Relaxed point defects in Ag2CdSiSe3S (Cm)

Each is one defect in a periodic cell, named by the atoms that it adds and removes. Nearby atoms may have rearranged, and its site needn't be the most stable one. Unless it was free, the lattice is the bulk crystal's, which may come from another functional.

Fe in place of one Si atom (Ag12Cd6FeS6Se18Si5, charge -2, atomic moments summing to 3.7 μB), relaxed in r2SCAN+rVV10:
48
Lattice="3.9692 8.1486 -5.9284 4.0808 8.1486 5.9443 8.05 -8.1486 0.016" pbc="T T T"
S 11.843 -0.006 -4.304
S 7.848 4.1 -4.232
Si 10.111 -0.014 -3.068
Cd 6.114 8.149 -3.138
Si 6.099 4.11 -3.023
Cd 10.125 4.139 -2.904
Se 5.997 -2.285 -1.655
Se 10.059 -1.824 -1.678
Se 1.945 1.825 -1.686
Se 10.051 1.783 -1.681
Se 5.977 2.285 -1.654
Se 6.005 10.403 -1.665
Se 6.019 5.917 -1.633
Se 14.038 5.89 -1.646
Se 10.03 6.298 -1.558
Se 10.031 9.992 -1.559
Ag 7.96 -6.233 0.037
Ag 3.914 -2.19 0.012
Ag 8.009 -1.891 -0.018
Ag 7.999 1.877 -0.03
Ag 3.901 2.177 0.022
Ag 12.012 2.191 0.006
Ag 3.971 5.929 0.017
Ag 8.001 10.083 0.033
Ag 7.97 14.429 -0.025
Ag 11.972 5.902 0.054
Ag 8.024 6.223 0.071
Ag 11.965 10.412 0.055
Se 4.263 -0.004 1.356
Se 4.374 8.151 1.425
Se 8.364 -4.071 1.48
S 8.005 -0.003 1.531
Se 8.342 4.038 1.507
Se 12.401 8.147 1.451
Se 8.391 12.276 1.475
S 7.878 8.171 1.642
S 11.893 4.03 1.686
S 3.852 4.077 1.656
Fe 6.166 -0.004 2.836
Cd 10.127 -0.009 2.791
Si 10.141 4.037 2.915
Si 2.11 4.073 2.887
Cd 10.162 8.148 2.901
Si 6.141 8.162 2.874
Cd 6.142 12.218 2.871
Cd 6.113 3.999 3.017
Se 6.047 6.356 4.245
Se 10.074 2.228 4.301

Fe in place of one Si atom (Ag12Cd6FeS6Se18Si5, atomic moments summing to 3.7 μB), relaxed in r2SCAN+rVV10:
48
Lattice="3.9692 8.1486 -5.9284 4.0808 8.1486 5.9443 8.05 -8.1486 0.016" pbc="T T T"
S 11.85 0.015 -4.325
S 7.841 4.118 -4.258
Si 10.118 0.007 -3.081
Cd 6.078 8.142 -3.096
Si 6.096 4.094 -3.024
Cd 10.127 4.138 -2.985
Se 10.074 -1.8 -1.686
Se 1.94 1.803 -1.693
Se 10.068 1.819 -1.692
Se 6.02 10.405 -1.665
Se 6.008 -2.278 -1.644
Se 6 2.277 -1.637
Se 6.021 5.904 -1.634
Se 14.017 5.878 -1.633
Se 9.997 6.331 -1.563
Se 10.008 9.962 -1.559
Ag 7.959 -6.208 0.033
Ag 3.911 -2.173 -0.004
Ag 8.043 -1.838 -0.018
Ag 8.041 1.812 -0.028
Ag 3.896 2.171 -0.002
Ag 12.026 2.17 0.014
Ag 3.976 5.915 0.024
Ag 7.961 14.451 -0.031
Ag 11.956 5.927 0.067
Ag 7.992 6.179 0.1
Ag 7.987 10.103 0.076
Ag 11.968 10.402 0.062
Se 4.281 -0.001 1.387
Se 4.357 8.132 1.419
Se 12.394 8.161 1.448
Se 8.373 -4.03 1.453
Se 8.356 3.996 1.48
Se 8.39 12.284 1.469
S 7.975 -0.004 1.605
S 3.858 4.045 1.643
S 7.877 8.151 1.633
S 11.894 4.039 1.669
Fe 6.141 -0.002 2.869
Cd 10.17 -0.009 2.866
Cd 6.126 4.007 2.947
Si 10.156 4.05 2.915
Si 2.115 4.073 2.884
Si 6.135 8.139 2.863
Cd 10.158 8.149 2.913
Cd 6.138 12.216 2.878
Se 6.04 6.324 4.239
Se 10.06 2.245 4.305

Fe in place of one Si atom (Ag12Cd6FeS6Se18Si5, charge +2, atomic moments summing to 2.1 μB), loosely relaxed in r2SCAN+rVV10:
48
Lattice="3.9692 8.1486 -5.9284 4.0808 8.1486 5.9443 8.05 -8.1486 0.016" pbc="T T T"
S 11.818 0.023 -4.349
S 7.824 4.095 -4.291
Si 10.083 -0.014 -3.11
Si 6.105 4.055 -3.02
Cd 10.103 4.055 -3.048
Cd 5.982 8.14 -3.049
Se 10.062 -1.812 -1.697
Se 1.973 1.802 -1.687
Se 10.024 1.788 -1.692
Se 9.944 6.303 -1.658
Se 10.034 9.995 -1.651
Se 6.008 -2.272 -1.595
Se 6.064 2.267 -1.583
Se 6.025 5.877 -1.629
Se 14.038 5.856 -1.589
Se 6.003 10.413 -1.64
Ag 7.994 -6.191 0.016
Ag 3.902 -2.134 0.038
Ag 8.075 -1.773 0.001
Ag 3.935 2.18 -0.007
Ag 11.955 2.187 0.012
Ag 3.955 5.931 0.012
Ag 11.886 5.915 -0.028
Ag 8.023 10.115 -0.006
Ag 11.959 10.353 0.039
Ag 8.013 14.417 -0.008
Ag 8.097 1.737 0.084
Ag 7.985 6.182 0.075
Se 4.367 8.145 1.409
Se 12.35 8.12 1.428
Se 8.372 -4.004 1.451
Se 4.236 0.022 1.463
Se 8.381 4.005 1.459
Se 8.395 12.248 1.482
S 3.855 4.047 1.64
S 7.912 8.172 1.602
S 7.99 -0.048 1.749
S 11.892 4.073 1.66
Si 6.16 8.164 2.831
Fe 6.114 0.002 2.858
Si 2.113 4.076 2.883
Cd 6.136 4.104 2.888
Si 10.165 4.084 2.918
Cd 10.151 8.148 2.944
Cd 6.126 12.203 2.865
Cd 10.263 -0.007 2.961
Se 6.068 6.364 4.246
Se 10.061 2.281 4.328

Fe in place of one Si atom (Ag12Cd6FeS6Se18Si5, charge -4, atomic moments summing to 3.6 μB), loosely relaxed in r2SCAN+rVV10:
48
Lattice="3.9692 8.1486 -5.9284 4.0808 8.1486 5.9443 8.05 -8.1486 0.016" pbc="T T T"
S 11.995 -0.01 -4.26
S 7.81 4.15 -4.229
Si 10.205 0.005 -3.095
Cd 6.252 8.159 -3.065
Cd 2.098 4.076 -3.021
Si 6.078 4.137 -2.999
Cd 10.113 4.182 -2.901
Se 5.955 -2.279 -1.712
Se 10.055 -1.81 -1.689
Se 1.933 1.823 -1.698
Se 10.029 1.815 -1.706
Se 5.986 2.275 -1.701
Se 6.018 5.943 -1.601
Se 13.972 5.91 -1.577
Se 10.101 9.975 -1.556
Se 6.042 10.381 -1.607
Se 9.953 6.337 -1.549
Ag 7.957 -1.952 -0.084
Ag 7.963 14.497 -0.078
Ag 3.913 -2.136 0.015
Ag 7.967 1.826 -0.025
Ag 3.917 2.238 -0.033
Ag 11.993 2.176 -0.026
Ag 3.934 5.924 0.016
Ag 8.094 10.102 0.048
Ag 7.993 -6.249 0.057
Ag 11.843 5.86 0.082
Ag 7.999 6.196 0.148
Ag 11.98 10.413 0.122
Se 4.317 0.061 1.311
Se 4.225 8.145 1.442
Se 12.56 8.115 1.362
Se 8.348 -4.074 1.493
S 7.975 -0.079 1.492
Se 8.404 3.975 1.497
Se 8.384 12.328 1.473
S 7.772 8.188 1.625
S 11.94 3.997 1.712
S 3.845 4.078 1.675
Cd 10.206 8.149 2.747
Fe 6.173 -0.005 2.828
Si 6.044 8.15 2.847
Cd 10.021 -0.023 2.87
Si 10.177 4.004 2.938
Si 2.101 4.074 2.932
Cd 6.13 3.968 2.982
Se 6.046 6.325 4.216
Se 10.079 2.199 4.339

Fe in place of one Si atom (Ag12Cd6FeS6Se18Si5, charge -3, atomic moments summing to 3 μB), loosely relaxed in r2SCAN+rVV10:
48
Lattice="3.9692 8.1486 -5.9284 4.0808 8.1486 5.9443 8.05 -8.1486 0.016" pbc="T T T"
S 11.852 -0.003 -4.302
S 7.863 4.11 -4.218
Si 10.111 -0.001 -3.074
Cd 6.139 8.157 -3.148
Si 6.109 4.122 -3.015
Cd 10.149 4.172 -2.866
Se 5.985 -2.291 -1.662
Se 10.063 -1.822 -1.691
Se 1.936 1.822 -1.702
Se 10.046 1.803 -1.686
Se 5.972 2.288 -1.66
Se 6.018 10.394 -1.659
Se 6.03 5.94 -1.634
Se 14.011 5.901 -1.634
Se 10.006 6.345 -1.553
Se 10.052 9.945 -1.546
Ag 7.966 -6.237 0.03
Ag 3.911 -2.176 0.029
Ag 8.012 -1.912 -0.044
Ag 7.995 1.865 -0.029
Ag 3.881 2.207 0.003
Ag 12.016 2.185 -0.003
Ag 3.97 5.923 0
Ag 8.024 10.099 0.04
Ag 7.962 14.442 -0.045
Ag 11.927 5.885 0.062
Ag 8.019 6.205 0.098
Ag 11.967 10.427 0.071
Se 4.282 0.032 1.329
Se 4.367 8.142 1.416
Se 12.41 8.143 1.431
Se 8.365 -4.077 1.482
S 8.001 -0.034 1.51
Se 8.333 4.016 1.518
Se 8.405 12.297 1.473
S 7.873 8.175 1.64
S 11.889 4.017 1.696
S 3.851 4.087 1.665
Fe 6.171 -0.004 2.807
Cd 10.113 -0.016 2.79
Si 10.135 4.023 2.924
Si 2.108 4.076 2.901
Si 6.135 8.146 2.869
Cd 10.171 8.147 2.906
Cd 6.154 12.218 2.885
Cd 6.1 3.964 3.052
Se 6.054 6.334 4.242
Se 10.068 2.207 4.304

Fe in place of one Si atom (Ag12Cd6FeS6Se18Si5, charge -1, atomic moments summing to 4.5 μB), relaxed in r2SCAN+rVV10:
48
Lattice="3.9692 8.1486 -5.9284 4.0808 8.1486 5.9443 8.05 -8.1486 0.016" pbc="T T T"
S 11.842 0 -4.31
S 7.839 4.1 -4.246
Si 10.107 -0.008 -3.075
Cd 6.079 8.143 -3.089
Si 6.097 4.097 -3.02
Cd 10.126 4.107 -2.974
Se 10.05 -1.817 -1.686
Se 1.961 1.816 -1.696
Se 10.047 1.792 -1.682
Se 6.004 10.409 -1.661
Se 6 -2.28 -1.641
Se 5.986 2.278 -1.641
Se 6.018 5.903 -1.627
Se 14.035 5.885 -1.641
Se 10.022 6.284 -1.579
Se 10.015 10.005 -1.577
Ag 7.982 -6.237 0.023
Ag 3.916 -2.181 0.014
Ag 8.02 -1.867 -0.008
Ag 8.009 1.851 -0.018
Ag 3.904 2.17 0.019
Ag 12.004 2.192 0.009
Ag 3.955 5.936 0.007
Ag 7.984 10.091 0.047
Ag 11.972 10.402 0.045
Ag 7.978 14.435 -0.029
Ag 11.976 5.913 0.054
Ag 8.009 6.21 0.073
Se 4.267 -0.002 1.398
Se 4.37 8.148 1.422
Se 12.391 8.153 1.449
Se 8.375 -4.063 1.463
Se 8.358 4.027 1.495
Se 8.396 12.278 1.475
S 7.984 -0.005 1.584
S 3.85 4.073 1.644
S 7.889 8.163 1.633
S 11.891 4.038 1.683
Cd 10.159 -0.006 2.842
Fe 6.151 -0.003 2.875
Si 10.149 4.048 2.921
Si 2.113 4.074 2.884
Cd 10.162 8.147 2.916
Si 6.148 8.154 2.862
Cd 6.141 12.217 2.867
Cd 6.117 4.032 2.952
Se 6.054 6.349 4.243
Se 10.075 2.238 4.308

Fe in place of one Si atom (Ag12Cd6FeS6Se18Si5, charge +1, atomic moments summing to 2.9 μB), loosely relaxed in r2SCAN+rVV10:
48
Lattice="3.9692 8.1486 -5.9284 4.0808 8.1486 5.9443 8.05 -8.1486 0.016" pbc="T T T"
S 11.837 0.021 -4.337
S 7.837 4.102 -4.264
Si 10.098 -0.007 -3.102
Cd 6.032 8.143 -3.073
Si 6.095 4.075 -3.026
Cd 10.119 4.095 -3.005
Se 10.071 -1.807 -1.695
Se 1.949 1.804 -1.698
Se 10.047 1.793 -1.69
Se 6.013 -2.278 -1.615
Se 6.025 2.28 -1.606
Se 6.018 5.885 -1.625
Se 14.03 5.861 -1.608
Se 9.968 6.315 -1.593
Se 10.031 9.982 -1.595
Se 6.008 10.417 -1.643
Ag 7.976 -6.198 0.025
Ag 3.909 -2.172 0.014
Ag 8.071 -1.801 -0.005
Ag 8.064 1.777 0.021
Ag 3.901 2.16 -0.003
Ag 11.994 2.187 0.014
Ag 3.962 5.925 0.016
Ag 11.92 5.916 0.019
Ag 8.018 10.108 0.028
Ag 7.988 14.434 -0.02
Ag 7.985 6.183 0.087
Ag 11.969 10.377 0.053
Se 4.256 -0.003 1.41
Se 4.362 8.141 1.409
Se 12.362 8.136 1.442
Se 8.37 -4.017 1.45
Se 8.365 4.004 1.473
Se 8.386 12.263 1.476
S 3.854 4.045 1.635
S 7.899 8.166 1.617
S 7.99 -0.015 1.666
S 11.9 4.057 1.669
Si 6.149 8.154 2.839
Fe 6.128 -0.002 2.861
Cd 10.217 -0.007 2.904
Si 2.112 4.071 2.877
Cd 6.128 4.058 2.915
Si 10.161 4.075 2.911
Cd 10.147 8.151 2.937
Cd 6.135 12.211 2.873
Se 6.058 6.352 4.245
Se 10.063 2.271 4.317
